Relaxed structures from a DFT study of In on Si's site at the 90° Shockley partial in Si (Fd-3m)

They can include metastable forms and reference structures, such as a clean host or a free molecule. Learned potentials proposed many of the starting structures, and made any amorphous part.

The defect in the dipole's cell (InSi575, charge +1), relaxed in r2SCAN:
576
Lattice="18.8602 -18.9094 0.0129 21.0645 18.9094 -0.0214 0 0 15.3992" pbc="T T T"
Si 19.637 -16.15 0.019
Si 21.828 -15.349 0.02
Si 15.06 -13.008 0.015
Si 21.737 -12.991 0.015
Si 17.285 -12.21 0.017
Si 23.924 -12.161 0.014
Si 10.549 -9.861 0.019
Si 17.26 -9.843 0.014
Si 23.902 -9.819 0.01
Si 19.487 -9.057 0.012
Si 19.523 -6.694 0.012
Si 26.135 -6.695 0.002
Si 8.263 -5.882 0.011
Si 15.073 -5.899 0.006
Si 21.752 -5.904 0.009
Si 28.35 -5.926 0.024
Si 34.839 -3.685 0.012
Si 28.401 -3.579 0.038
Si 8.189 -3.509 0
Si 15.172 -3.532 0.005
Si 21.862 -3.544 0.008
Si 3.684 -2.755 0.021
Si 17.446 -2.76 0.005
Si 24.099 -2.751 0
Si 17.743 -0.411 0.013
Si 1.086 0.397 0.032
Si 20.261 2.742 0.006
Si 33.988 2.678 0.005
Si 7.34 2.79 0.003
Si 13.745 2.891 0.017
Si 22.508 3.542 0.005
Si 36.205 3.532 0.003
Si 15.954 3.599 0.007
Si 16.018 5.935 0.01
Si 22.617 5.901 0.004
Si 29.338 5.881 0.046
Si 31.6 6.647 0.005
Si 18.23 6.7 0.004
Si 24.859 6.682 0.007
Si 18.255 9.045 0.007
Si 24.893 9.049 0.004
Si 11.645 9.06 -0.008
Si 13.853 9.817 0.026
Si 20.461 9.843 0
Si 27.126 9.837 0.015
Si 20.429 12.199 -0.001
Si 27.105 12.212 0.002
Si 16.041 12.9 0
Si 22.637 12.993 -0.004
Si 22.541 15.351 -0.006
Si 18.124 16.122 -0.005
Si 3.351 -0.397 0.083
Si 7.631 0.428 0.073
Si 29.289 3.503 0.075
Si 13.833 12.152 0.06
Si 30.613 -2.838 0.181
Si 13.35 0.608 0.263
Si 31.198 -0.642 0.89
Si 11.136 0.614 1.256
Si 33.414 -0.638 1.737
Si 11.723 -3.426 1.807
Si 10.577 2.865 1.761
Si 16.315 -16.152 1.941
Si 18.519 -15.35 1.944
Si 18.418 -12.992 1.939
Si 25.024 -12.959 1.924
Si 13.891 -12.261 1.939
Si 20.627 -12.201 1.938
Si 13.892 -9.867 1.931
Si 20.597 -9.845 1.934
Si 27.189 -9.82 1.909
Si 16.132 -9.067 1.94
Si 29.409 -9.097 1.929
Si 9.431 -9.037 1.945
Si 22.806 -9.045 1.935
Si 29.406 -6.775 1.936
Si 16.169 -6.69 1.942
Si 22.837 -6.695 1.933
Si 9.438 -6.634 1.932
Si 18.416 -5.911 1.938
Si 25.053 -5.911 1.927
Si 11.69 -5.825 1.871
Si 25.144 -3.559 1.929
Si 4.836 -3.532 1.95
Si 18.523 -3.547 1.94
Si 33.78 -2.934 1.95
Si 20.775 -2.756 1.929
Si 14.06 -2.705 1.909
Si 21.053 -0.404 1.91
Si 27.62 -0.431 1.887
Si 23.326 0.388 1.858
Si 37.712 0.398 1.918
Si 16.967 2.75 1.936
Si 23.616 2.739 1.92
Si 4.074 2.761 1.935
Si 32.722 3.371 1.929
Si 19.193 3.539 1.932
Si 25.904 3.495 1.92
Si 6.227 3.608 1.906
Si 12.712 3.725 1.921
Si 32.716 5.793 1.921
Si 19.299 5.893 1.929
Si 25.982 5.875 1.924
Si 12.735 6.033 1.932
Si 14.951 6.731 1.935
Si 21.521 6.694 1.928
Si 8.344 6.766 1.864
Si 14.957 9.059 1.947
Si 21.559 9.054 1.927
Si 28.26 9.054 1.947
Si 17.162 9.827 1.935
Si 23.782 9.847 1.926
Si 17.132 12.165 1.94
Si 23.76 12.212 1.925
Si 19.319 12.979 1.926
Si 25.982 13.012 1.927
Si 19.222 15.33 1.923
Si 21.407 16.14 1.918
Si 21.085 18.497 1.924
Si 31.604 -6.023 2.025
Si 27.36 -2.786 1.96
Si 7.061 -2.705 1.957
Si 14.531 -0.376 2.009
Si 4.481 0.415 2.002
Si 16.748 0.395 1.96
Si 30.371 2.648 2.027
Si 28.233 6.664 1.977
Si 31.59 -3.693 2.103
Si 6.793 -0.34 2.108
Si 29.794 0.344 2.408
Si 11.236 -0.343 3.463
Si 34.303 0.337 3.717
Si 9.468 3.681 3.697
Si 26.091 -9.071 3.841
Si 12.777 -9.034 3.848
Si 12.795 -6.634 3.826
Si 24.077 -2.761 3.849
Si 10.663 -2.65 3.755
Si 24.294 -0.406 3.822
Si 36.597 -0.423 3.804
Si 1.102 0.404 3.848
Si 26.511 0.369 3.774
Si 33.986 2.7 3.83
Si 13.685 2.779 3.828
Si 22.518 3.539 3.843
Si 36.209 3.529 3.837
Si 22.626 5.903 3.847
Si 9.45 6.005 3.766
Si 24.869 6.688 3.844
Si 24.91 9.064 3.846
Si 27.147 12.264 3.85
Si 22.626 12.984 3.847
Si 22.525 15.34 3.844
Si 18.121 16.135 3.847
Si 19.643 -16.148 3.87
Si 21.831 -15.344 3.872
Si 15.063 -13.013 3.859
Si 21.732 -12.993 3.863
Si 17.286 -12.216 3.862
Si 23.925 -12.196 3.859
Si 10.548 -9.871 3.863
Si 17.263 -9.851 3.86
Si 23.89 -9.853 3.857
Si 19.488 -9.063 3.859
Si 19.523 -6.703 3.857
Si 26.095 -6.743 3.851
Si 28.311 -6.04 3.856
Si 15.057 -5.873 3.864
Si 21.748 -5.908 3.856
Si 8.326 -5.801 3.865
Si 28.333 -3.731 3.867
Si 21.852 -3.553 3.852
Si 34.838 -3.639 3.898
Si 15.131 -3.496 3.87
Si 8.314 -3.387 3.856
Si 3.66 -2.763 3.865
Si 17.425 -2.748 3.866
Si 3.335 -0.405 3.87
Si 17.724 -0.398 3.92
Si 13.432 0.421 3.902
Si 19.995 0.39 3.866
Si 20.27 2.741 3.853
Si 26.982 2.7 3.876
Si 7.294 2.892 3.858
Si 15.902 3.546 3.857
Si 29.35 5.832 3.915
Si 15.995 5.897 3.859
Si 31.605 6.633 3.854
Si 18.212 6.675 3.854
Si 11.644 6.768 3.853
Si 18.245 9.023 3.855
Si 11.64 9.088 3.86
Si 13.861 9.805 3.879
Si 20.45 9.831 3.852
Si 27.145 9.876 3.86
Si 13.849 12.128 3.914
Si 20.421 12.187 3.851
Si 16.033 12.932 3.873
Si 30.465 -2.864 4.031
Si 29.317 3.432 3.976
Si 7.704 0.602 4.124
Si 29.882 -0.621 4.589
Si 9.907 0.605 5.124
Si 27.666 -0.617 5.538
Si 10.445 2.848 5.629
Si 11.714 -3.436 5.74
Si 33.424 -0.441 5.723
Si 37.716 0.395 5.718
Si 8.356 6.745 5.716
Si 16.298 -16.158 5.789
Si 18.506 -15.359 5.794
Si 18.41 -13 5.791
Si 25.021 -12.946 5.798
Si 13.938 -12.21 5.784
Si 20.62 -12.211 5.79
Si 20.586 -9.855 5.787
Si 13.915 -9.833 5.771
Si 27.195 -9.831 5.761
Si 16.15 -9.051 5.782
Si 22.795 -9.064 5.781
Si 29.401 -9.069 5.795
Si 9.43 -9.047 5.789
Si 16.183 -6.684 5.779
Si 22.817 -6.719 5.783
Si 29.4 -6.747 5.802
Si 9.437 -6.645 5.786
Si 31.606 -6.01 5.843
Si 18.427 -5.91 5.782
Si 25.027 -5.949 5.777
Si 11.684 -5.833 5.764
Si 18.535 -3.551 5.78
Si 25.085 -3.615 5.78
Si 4.821 -3.544 5.782
Si 27.291 -2.903 5.771
Si 20.784 -2.756 5.779
Si 33.711 -2.807 5.786
Si 7.032 -2.707 5.772
Si 14.021 -2.699 5.819
Si 21.057 -0.406 5.786
Si 4.318 0.408 5.823
Si 16.591 0.401 5.846
Si 23.289 0.404 5.763
Si 16.954 2.744 5.785
Si 4.077 2.772 5.785
Si 23.593 2.752 5.777
Si 19.188 3.529 5.775
Si 25.865 3.532 5.774
Si 32.856 3.506 5.786
Si 6.235 3.628 5.802
Si 12.659 3.579 5.755
Si 12.704 5.924 5.764
Si 19.297 5.886 5.777
Si 25.968 5.898 5.776
Si 32.782 5.88 5.775
Si 14.918 6.684 5.784
Si 21.521 6.684 5.772
Si 28.222 6.675 5.806
Si 14.943 9.023 5.798
Si 21.558 9.044 5.773
Si 28.256 9.059 5.785
Si 17.152 9.799 5.78
Si 23.781 9.836 5.771
Si 17.134 12.139 5.779
Si 23.755 12.2 5.769
Si 19.315 12.978 5.774
Si 25.973 13.003 5.77
Si 19.227 15.336 5.771
Si 21.413 16.144 5.771
Si 21.115 18.507 5.751
Si 31.583 -3.686 5.894
Si 6.527 -0.374 5.885
Si 14.268 -0.338 5.947
Si 30.63 2.685 5.884
Si 31.245 0.377 6.177
Si 9.814 -0.375 7.31
Si 26.729 0.342 7.524
Si 10.413 -2.682 7.598
Si 24.426 -0.409 7.632
Si 34.52 0.361 7.612
Si 9.465 3.673 7.589
Si 9.442 5.995 7.643
Si 19.638 -16.15 7.721
Si 21.828 -15.349 7.722
Si 15.067 -13.001 7.716
Si 21.736 -12.992 7.715
Si 17.289 -12.206 7.718
Si 23.922 -12.163 7.714
Si 10.549 -9.864 7.716
Si 17.261 -9.84 7.714
Si 23.899 -9.822 7.709
Si 12.785 -9.054 7.698
Si 19.488 -9.056 7.713
Si 26.108 -9.041 7.686
Si 12.817 -6.668 7.676
Si 19.521 -6.695 7.713
Si 26.13 -6.701 7.701
Si 8.263 -5.882 7.709
Si 15.073 -5.899 7.706
Si 21.749 -5.905 7.709
Si 28.343 -5.934 7.722
Si 28.387 -3.589 7.728
Si 34.818 -3.646 7.684
Si 8.189 -3.509 7.7
Si 15.172 -3.533 7.705
Si 21.854 -3.546 7.71
Si 3.686 -2.755 7.722
Si 17.446 -2.761 7.706
Si 24.086 -2.755 7.701
Si 17.741 -0.411 7.714
Si 36.731 -0.418 7.666
Si 1.091 0.398 7.734
Si 19.979 0.392 7.696
Si 20.258 2.741 7.704
Si 27.011 2.7 7.66
Si 34.01 2.698 7.715
Si 7.339 2.79 7.703
Si 13.745 2.89 7.717
Si 29.32 3.445 7.732
Si 22.503 3.542 7.701
Si 36.221 3.542 7.707
Si 15.954 3.598 7.707
Si 29.354 5.843 7.714
Si 16.017 5.934 7.711
Si 22.615 5.901 7.701
Si 31.606 6.643 7.698
Si 11.647 6.735 7.684
Si 18.23 6.695 7.702
Si 24.856 6.683 7.701
Si 18.257 9.039 7.703
Si 24.892 9.05 7.7
Si 11.646 9.058 7.691
Si 13.855 9.811 7.722
Si 20.461 9.842 7.699
Si 27.123 9.844 7.706
Si 20.431 12.197 7.697
Si 27.104 12.216 7.698
Si 16.03 12.927 7.688
Si 22.638 12.993 7.696
Si 22.544 15.351 7.694
Si 18.113 16.126 7.69
Si 30.601 -2.859 7.85
Si 3.354 -0.397 7.785
Si 7.63 0.427 7.773
Si 13.836 12.142 7.75
Si 13.351 0.608 7.963
Si 31.152 -0.614 8.344
Si 11.136 0.614 8.955
Si 33.349 -0.622 9.374
Si 11.723 -3.425 9.507
Si 27.58 -0.422 9.547
Si 10.578 2.865 9.461
Si 16.316 -16.152 9.646
Si 18.52 -15.35 9.647
Si 18.418 -12.992 9.641
Si 25.024 -12.96 9.624
Si 13.892 -12.26 9.639
Si 20.627 -12.201 9.639
Si 13.891 -9.866 9.63
Si 20.597 -9.845 9.635
Si 27.188 -9.822 9.607
Si 16.132 -9.067 9.64
Si 29.408 -9.101 9.626
Si 9.431 -9.038 9.64
Si 22.807 -9.045 9.635
Si 29.404 -6.78 9.631
Si 16.168 -6.69 9.642
Si 22.837 -6.694 9.634
Si 9.438 -6.634 9.63
Si 18.416 -5.912 9.639
Si 25.053 -5.91 9.625
Si 11.69 -5.824 9.57
Si 25.145 -3.558 9.627
Si 18.522 -3.547 9.642
Si 33.76 -2.914 9.627
Si 20.773 -2.756 9.633
Si 14.06 -2.704 9.61
Si 21.047 -0.404 9.616
Si 23.316 0.389 9.567
Si 37.717 0.398 9.612
Si 23.611 2.74 9.614
Si 4.075 2.761 9.636
Si 16.967 2.75 9.637
Si 32.723 3.378 9.629
Si 19.194 3.538 9.633
Si 25.897 3.5 9.604
Si 6.227 3.607 9.607
Si 12.713 3.725 9.622
Si 32.715 5.797 9.621
Si 19.3 5.892 9.629
Si 25.979 5.878 9.614
Si 12.736 6.033 9.632
Si 14.951 6.732 9.636
Si 21.522 6.693 9.627
Si 28.232 6.665 9.637
Si 8.343 6.765 9.564
Si 14.957 9.06 9.647
Si 21.559 9.053 9.626
Si 28.26 9.054 9.626
Si 17.162 9.826 9.624
Si 23.782 9.846 9.624
Si 17.132 12.164 9.617
Si 23.761 12.211 9.624
Si 19.319 12.979 9.621
Si 25.982 13.012 9.626
Si 19.221 15.331 9.613
Si 21.407 16.139 9.616
Si 21.089 18.497 9.628
Si 31.605 -6.034 9.711
Si 4.838 -3.533 9.65
Si 27.362 -2.782 9.653
Si 7.062 -2.706 9.658
Si 14.532 -0.376 9.711
Si 4.482 0.415 9.704
Si 16.75 0.396 9.662
Si 30.365 2.667 9.716
Si 31.587 -3.714 9.767
Si 6.794 -0.34 9.809
Si 29.767 0.359 9.922
Si 11.236 -0.343 11.163
Si 34.263 0.318 11.386
Si 9.469 3.681 11.397
Si 26.096 -9.066 11.539
Si 12.776 -9.033 11.546
Si 12.795 -6.633 11.525
Si 24.085 -2.759 11.55
Si 10.663 -2.65 11.455
Si 24.309 -0.403 11.524
Si 36.581 -0.427 11.486
Si 1.103 0.404 11.55
Si 26.529 0.379 11.466
Si 33.96 2.685 11.537
Si 13.686 2.779 11.528
Si 22.52 3.539 11.543
Si 36.192 3.52 11.54
Si 22.628 5.903 11.546
Si 9.45 6.006 11.466
Si 31.6 6.638 11.55
Si 24.872 6.688 11.541
Si 18.244 9.026 11.549
Si 24.911 9.064 11.544
Si 20.421 12.188 11.547
Si 27.149 12.259 11.547
Si 22.627 12.983 11.546
Si 22.523 15.34 11.543
Si 18.123 16.135 11.536
Si 19.644 -16.147 11.572
Si 21.832 -15.343 11.572
Si 15.055 -13.02 11.56
Si 21.733 -12.991 11.564
Si 17.282 -12.22 11.563
Si 23.928 -12.194 11.559
Si 10.547 -9.867 11.562
Si 17.26 -9.853 11.56
Si 23.893 -9.849 11.557
Si 19.487 -9.064 11.559
Si 19.524 -6.703 11.558
Si 26.101 -6.736 11.55
Si 28.321 -6.034 11.553
Si 15.057 -5.873 11.564
Si 21.75 -5.907 11.557
Si 8.326 -5.803 11.564
Si 28.349 -3.721 11.56
Si 34.845 -3.665 11.554
Si 21.857 -3.551 11.553
Si 15.131 -3.496 11.571
Si 8.315 -3.388 11.556
Si 3.66 -2.765 11.566
Si 17.425 -2.747 11.568
Si 3.336 -0.406 11.573
Si 17.726 -0.397 11.623
Si 13.432 0.422 11.602
Si 19.998 0.391 11.574
Si 20.272 2.743 11.554
Si 26.964 2.72 11.564
Si 7.295 2.892 11.558
Si 15.903 3.548 11.558
Si 29.268 3.5 11.623
Si 15.995 5.9 11.56
Si 29.331 5.878 11.585
Si 18.212 6.677 11.552
Si 11.644 6.769 11.553
Si 11.64 9.089 11.559
Si 13.859 9.811 11.58
Si 20.45 9.831 11.551
Si 27.148 9.869 11.552
Si 13.845 12.136 11.612
Si 16.039 12.914 11.55
Si 30.507 -2.885 11.696
Si 7.705 0.602 11.823
Si 29.905 -0.642 12.046
Si 9.908 0.605 12.824
Si 27.729 -0.61 13.207
Si 10.447 2.849 13.329
Si 11.713 -3.436 13.44
Si 33.529 -0.58 13.398
Si 37.698 0.389 13.41
Si 8.359 6.749 13.416
Si 21.105 18.506 13.448
Si 16.289 -16.163 13.488
Si 18.5 -15.361 13.493
Si 18.408 -13.002 13.491
Si 25.023 -12.943 13.497
Si 13.93 -12.217 13.484
Si 20.619 -12.211 13.49
Si 20.587 -9.855 13.487
Si 13.909 -9.836 13.471
Si 27.198 -9.825 13.461
Si 16.147 -9.056 13.482
Si 22.797 -9.061 13.481
Si 29.407 -9.063 13.494
Si 9.429 -9.047 13.49
Si 16.181 -6.685 13.479
Si 22.822 -6.715 13.483
Si 29.405 -6.737 13.502
Si 9.436 -6.645 13.486
Si 31.612 -5.988 13.548
Si 18.427 -5.911 13.482
Si 25.034 -5.941 13.476
Si 11.684 -5.834 13.464
Si 18.536 -3.551 13.48
Si 25.105 -3.604 13.478
Si 4.821 -3.548 13.481
Si 27.319 -2.889 13.47
Si 33.781 -2.89 13.482
Si 20.787 -2.756 13.48
Si 7.032 -2.708 13.472
Si 14.021 -2.699 13.519
Si 21.072 -0.406 13.49
Si 4.32 0.409 13.523
Si 16.59 0.402 13.546
Si 23.312 0.401 13.472
Si 16.956 2.745 13.484
Si 4.079 2.773 13.484
Si 23.595 2.753 13.478
Si 19.19 3.532 13.476
Si 25.863 3.536 13.478
Si 32.811 3.488 13.485
Si 6.238 3.63 13.502
Si 12.66 3.58 13.455
Si 12.704 5.926 13.463
Si 19.298 5.891 13.477
Si 25.966 5.902 13.477
Si 32.765 5.877 13.476
Si 14.918 6.688 13.485
Si 21.524 6.685 13.473
Si 28.218 6.68 13.508
Si 14.941 9.029 13.5
Si 21.559 9.046 13.473
Si 28.254 9.062 13.486
Si 17.153 9.798 13.476
Si 23.783 9.834 13.472
Si 17.134 12.137 13.473
Si 23.755 12.199 13.469
Si 19.315 12.976 13.472
Si 25.975 12.997 13.47
Si 19.222 15.333 13.466
Si 21.41 16.144 13.468
Si 31.595 -3.655 13.605
Si 6.528 -0.374 13.584
Si 14.268 -0.338 13.647
Si 30.489 2.859 13.555
In 31.197 0.439 13.966
Si 9.815 -0.374 15.01
Si 26.806 0.342 15.233
Si 10.413 -2.682 15.297
Si 24.474 -0.408 15.335
Si 34.503 0.336 15.31
Si 9.465 3.674 15.288
Si 9.441 5.997 15.342
Si 12.785 -9.053 15.399
Si 26.111 -9.036 15.387
Si 12.817 -6.667 15.376
Si 36.728 -0.426 15.366
Si 19.982 0.393 15.393
Si 27.01 2.71 15.369
Si 11.647 6.737 15.383
